Relaxed surfaces of PtSiS (P213)

Miller indices refer to the conventional cell with roughly a = 5.7 Å. A slab's termination, or an adsorbate's site, needn't be the most stable one. Unless it was free, the lattice is the bulk crystal's, which may come from another functional.

A (100) slab (8 Pt, 8 S and 8 Si atoms), relaxed in r2SCAN+rVV10:
24
Lattice="5.7921 0 0 0 5.7921 0 0 0 24.2159" pbc="T T F"
S 0.84 3.793 7.092
Pt 3.115 3.157 7.537
Si 2.298 1.115 7.843
Pt 0.197 0.162 7.925
Si 5.243 2.435 8.198
S 3.709 5.285 8.294
S 2.148 1.921 10.117
Si 0.615 4.93 10.067
Pt 5.7 2.748 10.572
Pt 2.831 5.491 10.757
Si 3.515 3.281 11.213
S 5.115 0.436 11.278
S 0.677 3.332 12.938
Si 2.278 0.385 13.003
Pt 2.961 2.595 13.459
Pt 0.092 5.644 13.643
Si 5.177 2.034 14.149
S 3.645 4.818 14.099
S 2.083 2.389 15.922
Si 0.549 5.331 16.018
Pt 5.595 3.058 16.291
Si 3.494 4.011 16.373
Pt 2.677 0.26 16.679
S 4.953 0.897 17.124

A (110) slab (12 Pt, 12 S and 12 Si atoms), relaxed in r2SCAN+rVV10:
36
Lattice="5.7921 0 0 0 8.1913 0 0 0 26.7055" pbc="T T F"
S 0.72 6.14 7.044
S 3.308 3.333 7.906
Pt 5.653 4.066 8.398
Si 2.005 4.982 8.378
Pt 5.698 8.102 8.417
Si 3.564 0.039 9.111
Si 0.416 1.991 9.351
Pt 2.7 1.971 10.168
Pt 2.921 6.173 10.211
Si 5.121 5.252 10.319
S 0.671 7.031 10.383
S 5.046 2.033 11.228
S 2.188 4.084 11.379
Si 2.227 0.9 12.286
Pt 5.69 4.163 12.341
S 3.521 7.29 12.321
Pt 0.013 8.182 12.441
Si 3.474 4.1 13.19
Si 0.578 6.139 13.515
Pt 2.909 2.057 14.265
Si 5.123 1.148 14.419
S 0.625 2.949 14.385
Pt 2.794 6.076 14.364
S 5.084 6.155 15.327
S 2.15 0.015 15.478
S 3.567 3.208 16.323
Si 2.225 4.987 16.387
Pt 5.596 0.077 16.538
Pt 0.025 4.067 16.494
Si 3.312 0.057 17.355
Si 0.668 2.009 17.595
Pt 2.802 2.137 18.288
Si 4.901 5.257 18.327
Pt 2.757 6.173 18.307
S 0.412 6.906 18.8
S 3.616 4.099 19.662

A (201) slab (16 Pt, 16 S and 16 Si atoms), relaxed in r2SCAN+rVV10 with the first 20 atoms held:
48
Lattice="5.7921 0 0 0 12.9516 0 0 0 25.7376" pbc="T T F"
S 5.138 9.359 10.857
S 0.654 6.058 10.982
Pt 2.95 5.157 11.202
Pt 5.738 11.729 11.25
Si 5.168 4.344 11.554
Si 0.624 1.016 11.733
Si 3.52 11.936 12.112
Si 2.272 8.608 12.291
Pt 2.842 1.223 12.594
Pt 0.054 7.795 12.642
S 3.55 6.894 12.862
S 2.242 3.593 12.988
S 5.138 1.588 13.447
S 0.654 11.239 13.572
Pt 5.738 3.958 13.841
Pt 2.95 10.337 13.793
Si 5.168 9.524 14.144
Si 0.624 6.197 14.323
Si 3.52 4.165 14.702
Si 2.272 0.837 14.881
S 3.551 9.474 7.511
Pt 0.002 10.398 7.716
Si 2.218 11.122 7.83
S 2.301 5.204 7.991
S 0.752 1.024 8.299
Pt 3.011 0.169 8.548
Pt 5.78 6.439 8.762
Si 5.184 12.346 8.937
Si 0.591 8.636 9.126
Si 3.516 6.581 9.401
Si 2.201 3.659 9.681
S 3.584 1.926 9.99
Pt 0.096 2.643 10.026
Pt 2.816 8.845 9.965
S 2.184 11.178 10.492
Pt 0.098 0.028 15.142
Pt 2.888 6.402 15.088
S 3.653 12.081 15.237
S 2.134 8.935 15.918
S 5.119 7.032 16.023
Pt 2.861 2.542 16.282
S 0.597 3.38 16.453
Pt 5.621 9.498 16.479
Si 5.038 1.667 16.594
Si 3.499 10.401 16.83
Si 0.58 11.761 17.158
Pt 2.705 12.133 18.009
S 4.972 0.227 18.388

A (302) slab (28 Pt, 28 S and 28 Si atoms), relaxed in r2SCAN+rVV10 with the first 36 atoms held:
84
Lattice="5.7921 0 0 0 20.8839 0 0 0 27.3481" pbc="T T F"
Si 2.272 2.472 11.86
S 0.654 12.955 11.851
S 2.242 18.293 11.929
Si 0.624 7.859 11.971
Pt 2.95 12.033 11.958
Pt 0.054 1.621 12.108
Si 3.52 5.796 12.095
S 5.138 16.246 12.136
S 3.55 0.7 12.214
Si 5.168 11.183 12.206
Pt 5.738 18.549 12.821
Pt 2.842 7.958 12.851
S 0.654 4.923 13.458
S 2.242 10.261 13.536
Si 2.272 15.323 13.466
Pt 2.95 4.001 13.565
Si 0.624 20.711 13.577
S 5.138 8.214 13.743
Pt 0.054 14.473 13.714
Si 3.52 18.647 13.701
Si 5.168 3.151 13.812
S 3.55 13.551 13.821
Pt 5.738 10.517 14.428
Pt 2.842 20.809 14.457
S 2.242 2.228 15.142
Si 2.272 7.291 15.073
S 0.654 17.774 15.064
Si 0.624 12.679 15.184
Pt 2.95 16.853 15.171
S 5.138 0.181 15.349
Pt 0.054 6.441 15.32
Si 3.52 10.615 15.308
S 3.55 5.519 15.427
Si 5.168 16.002 15.419
Pt 5.738 2.484 16.034
Pt 2.842 12.777 16.064
S 2.046 20.272 7.177
Pt 5.578 0.401 7.668
Si 3.457 0.644 8.578
S 3.448 16.889 8.699
S 2.238 12.547 8.836
Si 2.097 18.621 8.781
Pt 5.711 17.708 8.978
Si 0.594 1.943 9.081
Pt 2.715 2.801 9.546
Pt 5.769 13.658 9.721
S 5.025 3.283 10.176
S 2.218 5.185 10.307
S 3.522 8.893 10.287
Si 2.17 10.627 10.319
Si 0.571 15.822 10.267
S 0.737 0.087 10.435
Si 3.478 13.723 10.357
Pt 2.966 20.06 10.415
Pt 5.78 9.682 10.565
Si 5.137 19.242 10.596
Pt 2.787 15.955 11.141
Pt 5.78 5.685 11.309
Si 2.271 20.107 16.659
Pt 3.001 8.785 16.805
S 2.216 15.136 16.79
Pt 0.087 19.29 16.812
Si 0.626 4.721 16.882
S 5.07 13.259 16.899
S 3.589 18.412 16.932
Si 3.517 2.611 16.991
Si 5.104 7.717 17.03
S 0.701 9.47 16.961
Pt 2.902 4.779 17.552
Pt 5.71 15.519 17.695
Pt 2.893 0.723 18.309
Si 2.293 11.885 18.271
S 5.188 5.898 18.466
Si 0.641 17.697 18.497
Si 5.088 20.677 18.503
S 0.639 1.533 18.562
Pt 0.136 11.044 18.597
Si 3.486 15.652 18.572
S 3.663 10.186 18.712
Pt 2.91 17.801 19.14
Si 5.116 12.978 19.459
Pt 2.9 13.686 19.709
S 0.65 14.58 20.012
S 5.173 18.878 20.003
